Relaxed structures from a DFT study of the aqueous cleavage of the Si-N bond of Si(NH2)2F-NH2 (a cluster model of silicon nitride) by water; 3 further explicit waters

They can include metastable forms and fragments. Learned potentials proposed many of the starting structures.

The reactants' complex (1 F, 14 H, 3 N, 4 O and 1 Si atoms, singlet), relaxed in B3LYP-D4 in a continuum of water:
23
pbc="F F F"
N -1.148 1.702 -1.747
Si 0.238 1.542 -0.758
N 1.168 0.134 -1.062
F 1.314 2.733 -1.045
N -0.303 1.553 0.862
O 0.545 -2.688 1.817
O 2.422 -0.747 1.328
O -2.534 -0.878 -1.337
O -1.625 -1.001 1.318
H -1.01 1.734 -2.758
H -1.857 2.388 -1.482
H 0.653 -0.736 -1.204
H 1.902 0.206 -1.768
H -1.041 2.21 1.118
H 0.404 1.537 1.598
H 0.647 -3.375 1.141
H 1.283 -2.05 1.645
H 2.066 -0.395 0.471
H 3.319 -1.052 1.125
H -2.258 -1.036 -0.405
H -2.121 -0.011 -1.547
H -0.89 -1.637 1.479
H -1.175 -0.13 1.214

The products' complex (1 F, 14 H, 3 N, 4 O and 1 Si atoms, singlet), relaxed in B3LYP-D4 in a continuum of water:
23
pbc="F F F"
N -1.374 0.688 -0.149
Si 0.051 -0.298 0.08
N 0.212 -0.431 -1.899
F -0.017 -0.1 1.779
N -0.255 -3.315 2.462
O 1.817 2.706 -1.637
O 1.574 0.43 -0.001
O -0.788 3.358 -0.821
O -0.008 -1.949 0.104
H -1.96 0.51 -0.963
H -1.972 0.787 0.67
H -0.586 -0.912 -2.326
H 0.296 0.481 -2.359
H 0.523 -3.126 3.099
H -0.285 -4.329 2.331
H -0.784 3.877 -0.003
H 1.86 1.885 -1.101
H -0.1 -2.404 0.998
H 1.917 0.692 0.865
H 0.927 3.057 -1.407
H -0.986 2.422 -0.531
H 1.045 -0.966 -2.158
H -1.108 -3.061 2.966

An intermediate (1 F, 14 H, 3 N, 4 O and 1 Si atoms, singlet), relaxed in B3LYP-D4 in a continuum of water:
23
pbc="F F F"
N -1.719 0.347 0.215
Si -0.667 -0.69 1.149
N -0.295 -1.719 -0.508
F -0.991 0.186 2.591
N 1.043 -0.33 1.281
O 1.874 2.228 0.482
O -0.216 2.163 -1.343
O 0.895 0 -2.608
O -1.258 -2.137 1.778
H -2.221 -0.055 -0.575
H -2.365 0.919 0.757
H -1.15 -2.129 -0.896
H 0.336 -2.506 -0.327
H 1.587 1.306 0.744
H 1.708 -0.935 0.801
H 0.489 0.831 -2.253
H 2.747 2.112 0.079
H -1.586 -2.053 2.684
H -0.778 1.571 -0.772
H 0.56 2.348 -0.766
H 0.506 -0.117 -3.487
H 0.134 -1.153 -1.262
H 1.368 -0.188 2.237

An intermediate (1 F, 14 H, 3 N, 4 O and 1 Si atoms, singlet), relaxed in B3LYP-D4 in a continuum of water:
23
pbc="F F F"
N 0.274 1.266 2.68
Si -0.219 0.92 1.071
N -1.375 -0.347 0.701
F -1.386 2.139 1.004
N 0.71 1.519 -0.285
O -2.226 -0.616 -1.941
O 0.394 0.008 -2.613
O 1.523 -1.929 -1.111
O 1.242 -0.559 1.12
H 0.902 0.681 3.221
H -0.316 1.844 3.272
H -2.299 -0.163 1.093
H -1.111 -1.3 0.951
H 0.502 2.489 -0.523
H 1.722 1.422 -0.206
H -2.484 -1.545 -2.037
H -1.918 -0.529 -0.991
H -0.551 -0.264 -2.564
H 0.488 0.61 -1.818
H 2.448 -2.066 -1.369
H 1.154 -1.28 -1.771
H 1.148 -1.205 1.838
H 1.377 -1.098 0.278

An intermediate (1 F, 14 H, 3 N, 4 O and 1 Si atoms, singlet), relaxed in B3LYP-D4 in a continuum of water:
23
pbc="F F F"
N -2.177 -1.492 -1.339
Si -1.392 -0.349 -0.327
N -1.028 -0.608 1.371
F -2.869 0.436 0.056
N 0.357 -1.177 -0.787
O -0.748 1.068 -0.997
O 0.73 1.308 2.328
O 1.85 1.824 -1.626
O 2.6 0.305 0.62
H -3.185 -1.492 -1.463
H -1.72 -2.234 -1.86
H -0.46 -1.418 1.62
H -1.839 -0.585 1.989
H 0.554 -1.097 -1.789
H 0.389 -2.177 -0.564
H 1.152 -0.738 -0.298
H -1.354 1.821 -0.952
H 0.032 0.674 1.983
H 0.448 2.185 2.027
H 2.298 1.355 -0.892
H 0.905 1.6 -1.473
H 3.436 0.082 1.056
H 2.023 0.71 1.317
